Relaxed structures: P42/nmc HfO2(101) on Cmcm BaPdS2(110)

3 cells of HfO2(101) on 2 of BaPdS2(110), with [10-1] along [1-10]; the film is strained by +4.8% and +0.9% in the plane and −2.9% along its normal. The learned potential PET-MAD placed the film on the substrate, for up to three pairs of terminations. DFT then relaxed up to 6 Å on each side of the interface, with the rest of the substrate held and the rest of the film rigid, and the same atoms of each slab alone.

The interface (16 Ba, 42 Hf, 84 O, 16 Pd and 32 S atoms), relaxed in r2SCAN+rVV10:
190
Lattice="0 6.3187 0 -11.2096 0 0 0 0 56" pbc="T T F"
S -7.006 4.353 7.018
S -1.401 4.353 7.018
Ba -7.003 1.13 7.228
Ba -1.399 1.13 7.228
S -9.805 6.271 8.049
S -4.2 6.271 8.049
Pd -11.199 4.503 8.894
Pd -8.411 4.508 8.898
Pd -5.594 4.503 8.894
Pd -2.806 4.508 8.898
S -7.004 2.796 9.767
S -1.399 2.796 9.767
S -9.807 4.587 10.846
S -4.202 4.587 10.846
Ba -9.806 1.384 10.95
Ba -4.201 1.384 10.95
S -7.006 0.945 12.745
S -1.401 0.945 12.745
Ba -7.006 4.122 12.655
Ba -1.401 4.122 12.655
S -9.808 2.681 13.848
S -4.204 2.681 13.848
Pd -8.407 0.95 14.654
Pd -5.605 0.95 14.654
Pd -2.802 0.95 14.654
Pd 0 0.95 14.654
S -7.006 5.538 15.461
S -1.401 5.538 15.461
S -9.808 0.955 16.563
S -4.204 0.955 16.563
Ba -9.808 4.097 16.654
Ba -4.204 4.097 16.654
Ba -7.006 0.487 18.375
Ba -1.401 0.487 18.375
S -7.006 3.629 18.465
S -1.401 3.629 18.465
S -9.808 5.365 19.568
S -4.204 5.365 19.568
Pd -8.407 3.634 20.374
Pd -5.605 3.634 20.374
Pd -2.802 3.634 20.374
Pd 0 3.634 20.374
S -7.006 1.904 21.181
S -1.401 1.904 21.181
S -9.808 3.639 22.284
S -4.204 3.639 22.284
Ba -9.808 0.463 22.374
Ba -4.204 0.463 22.374
Ba -6.978 3.208 24.082
S -7.014 0.017 24.161
Ba -1.425 3.178 24.151
S -1.397 6.294 24.362
S -9.856 1.697 25.18
S -4.161 1.805 25.243
Pd -8.388 0.085 26.111
Pd -5.627 0.16 26.099
Pd -11.201 0.08 26.287
Pd -2.816 0.134 26.274
S -6.984 4.697 26.933
S -1.421 4.816 27.277
Ba -9.788 3.418 27.6
Ba -4.203 3.44 27.848
S -9.655 0.2 28.095
S -4.354 0.274 28.052
O -5.942 2.871 29.994
O -2.463 2.906 29.985
O -9.782 3.008 30.126
O -7.338 5.678 30.466
O -3.687 5.495 30.611
O -11.143 5.611 30.568
Hf -1.787 4.646 30.904
Hf -9.206 4.811 30.913
Hf -7.184 1.503 31.035
Hf -3.54 1.46 31.009
Hf -5.566 4.64 31.012
Hf -10.981 1.458 31.056
O -1.735 0.74 31.514
O -9.153 0.768 31.544
O -5.443 0.731 31.597
O -7.678 3.369 31.834
O -4.148 3.228 31.933
O -0.468 3.231 31.871
O -9.59 4.847 32.876
O -2.114 4.84 32.908
O -5.855 4.869 32.989
O -11.06 1.161 33.215
O -7.323 1.204 33.25
O -3.567 1.178 33.272
Hf -1.692 0.343 33.754
Hf -9.149 0.362 33.77
Hf -5.391 0.386 33.779
Hf -11.134 3.481 33.824
Hf -7.369 3.475 33.851
Hf -3.626 3.475 33.856
O -9.291 2.651 34.336
O -5.542 2.652 34.384
O -1.796 2.654 34.378
O -7.705 5.319 34.666
O -3.896 5.337 34.667
O -0.168 5.328 34.654
O -9.355 0.46 35.814
O -5.619 0.46 35.814
O -1.882 0.46 35.814
O -7.485 3.183 36.102
O -3.749 3.183 36.102
O -0.012 3.183 36.102
Hf -9.353 2.343 36.62
Hf -5.617 2.343 36.62
Hf -1.88 2.343 36.62
Hf -7.485 5.5 36.695
Hf -3.749 5.5 36.695
Hf -0.012 5.5 36.695
O -9.354 4.661 37.212
O -5.617 4.661 37.212
O -1.881 4.661 37.212
O -7.487 1.064 37.5
O -3.75 1.064 37.5
O -0.014 1.064 37.5
O -9.355 2.505 38.66
O -5.619 2.505 38.66
O -1.882 2.505 38.66
O -7.485 5.228 38.948
O -3.749 5.228 38.948
O -0.012 5.228 38.948
Hf -7.485 1.227 39.541
Hf -3.749 1.227 39.541
Hf -0.012 1.227 39.541
Hf -9.353 4.388 39.466
Hf -5.617 4.388 39.466
Hf -1.88 4.388 39.466
O -9.354 0.387 40.059
O -5.617 0.387 40.059
O -1.881 0.387 40.059
O -7.487 3.109 40.346
O -3.75 3.109 40.346
O -0.014 3.109 40.346
O -9.355 4.55 41.507
O -5.619 4.55 41.507
O -1.882 4.55 41.507
O -7.485 0.954 41.794
O -3.749 0.954 41.794
O -0.012 0.954 41.794
Hf -9.353 0.114 42.312
Hf -5.617 0.114 42.312
Hf -1.88 0.114 42.312
Hf -7.485 3.272 42.387
Hf -3.749 3.272 42.387
Hf -0.012 3.272 42.387
O -9.354 2.433 42.905
O -5.617 2.433 42.905
O -1.881 2.433 42.905
O -7.487 5.154 43.193
O -3.75 5.154 43.193
O -0.014 5.154 43.193
O -9.534 0.292 44.346
O -5.798 0.292 44.346
O -2.062 0.292 44.346
O -11.14 2.956 44.638
O -7.404 2.956 44.638
O -3.667 2.956 44.638
Hf -9.231 2.141 45.16
Hf -5.494 2.141 45.16
Hf -1.758 2.141 45.16
Hf -11.017 5.266 45.25
Hf -7.281 5.266 45.25
Hf -3.544 5.266 45.25
O -9.184 4.43 45.752
O -5.447 4.43 45.752
O -1.711 4.43 45.752
O -7.746 0.76 46.119
O -4.009 0.76 46.119
O -0.273 0.76 46.119
O -9.694 2.317 47.126
O -5.958 2.317 47.126
O -2.221 2.317 47.126
O -11.041 4.885 47.442
O -7.304 4.885 47.442
O -3.568 4.885 47.442
Hf -9.089 4.125 47.949
Hf -5.352 4.125 47.949
Hf -1.616 4.125 47.949
Hf -11.126 0.97 48.106
Hf -7.39 0.97 48.106
Hf -3.653 0.97 48.106
O -9.26 0.007 48.618
O -5.524 0.007 48.618
O -1.787 0.007 48.618
O -7.909 2.742 48.941
O -4.172 2.742 48.941
O -0.436 2.742 48.941

The strained slab of P42/nmc HfO2(101) alone (42 Hf and 84 O atoms), relaxed in r2SCAN+rVV10:
126
Lattice="0 6.3187 0 -11.2096 0 0 0 0 32" pbc="T T F"
O -9.789 2.888 6.588
O -6.05 2.886 6.586
O -2.315 2.886 6.585
O -11.127 5.62 6.902
O -7.388 5.62 6.9
O -3.653 5.62 6.901
Hf -9.25 4.656 7.413
Hf -5.514 4.654 7.413
Hf -1.778 4.654 7.414
Hf -10.961 1.494 7.567
Hf -7.223 1.494 7.567
Hf -3.487 1.494 7.566
O -9.17 0.732 8.067
O -5.434 0.734 8.069
O -1.698 0.733 8.068
O -7.837 3.311 8.389
O -4.102 3.31 8.39
O -0.368 3.31 8.391
O -9.624 4.865 9.395
O -5.887 4.865 9.395
O -2.152 4.866 9.396
O -11.049 1.199 9.751
O -7.313 1.199 9.751
O -3.576 1.2 9.751
Hf -9.147 0.363 10.257
Hf -5.41 0.363 10.257
Hf -1.674 0.363 10.257
Hf -11.1 3.487 10.351
Hf -7.363 3.487 10.35
Hf -3.627 3.487 10.351
O -9.273 2.667 10.867
O -5.537 2.667 10.867
O -1.8 2.667 10.867
O -7.668 5.339 11.156
O -3.932 5.338 11.157
O -0.194 5.339 11.156
O -9.355 0.471 12.312
O -5.619 0.471 12.312
O -1.882 0.471 12.312
O -7.486 3.194 12.6
O -3.749 3.194 12.6
O -0.013 3.194 12.6
Hf -9.354 2.354 13.117
Hf -5.617 2.354 13.117
Hf -1.88 2.354 13.117
Hf -7.485 5.511 13.192
Hf -3.749 5.511 13.192
Hf -0.012 5.511 13.192
O -9.354 4.672 13.71
O -5.618 4.672 13.71
O -1.881 4.672 13.71
O -7.487 1.075 13.998
O -3.75 1.075 13.998
O -0.014 1.075 13.998
O -9.355 2.516 15.158
O -5.619 2.516 15.158
O -1.882 2.516 15.158
O -7.486 5.239 15.446
O -3.749 5.239 15.446
O -0.013 5.239 15.446
Hf -7.485 1.238 16.039
Hf -3.749 1.238 16.039
Hf -0.012 1.238 16.039
Hf -9.354 4.399 15.964
Hf -5.617 4.399 15.964
Hf -1.88 4.399 15.964
O -9.354 0.398 16.556
O -5.618 0.398 16.556
O -1.881 0.398 16.556
O -7.487 3.12 16.844
O -3.75 3.12 16.844
O -0.014 3.12 16.844
O -9.355 4.561 18.004
O -5.619 4.561 18.004
O -1.882 4.561 18.004
O -7.486 0.965 18.292
O -3.749 0.965 18.292
O -0.013 0.965 18.292
Hf -9.354 0.125 18.81
Hf -5.617 0.125 18.81
Hf -1.88 0.125 18.81
Hf -7.485 3.283 18.885
Hf -3.749 3.283 18.885
Hf -0.012 3.283 18.885
O -9.354 2.443 19.402
O -5.618 2.443 19.402
O -1.881 2.443 19.402
O -7.487 5.165 19.69
O -3.75 5.165 19.69
O -0.014 5.165 19.69
O -9.535 0.303 20.844
O -5.798 0.303 20.844
O -2.062 0.303 20.844
O -11.14 2.967 21.135
O -7.404 2.967 21.135
O -3.667 2.967 21.135
Hf -9.231 2.152 21.657
Hf -5.495 2.152 21.657
Hf -1.758 2.152 21.657
Hf -11.018 5.277 21.748
Hf -7.281 5.277 21.748
Hf -3.545 5.277 21.748
O -9.184 4.441 22.25
O -5.447 4.441 22.25
O -1.711 4.441 22.25
O -7.746 0.771 22.617
O -4.01 0.771 22.617
O -0.273 0.771 22.617
O -9.695 2.328 23.624
O -5.958 2.328 23.624
O -2.222 2.328 23.624
O -11.041 4.895 23.939
O -7.304 4.895 23.939
O -3.568 4.895 23.939
Hf -9.089 4.135 24.447
Hf -5.352 4.135 24.447
Hf -1.616 4.135 24.447
Hf -11.126 0.98 24.604
Hf -7.39 0.98 24.604
Hf -3.653 0.98 24.604
O -9.261 0.018 25.115
O -5.524 0.018 25.115
O -1.787 0.018 25.115
O -7.909 2.753 25.439
O -4.172 2.753 25.439
O -0.436 2.753 25.439
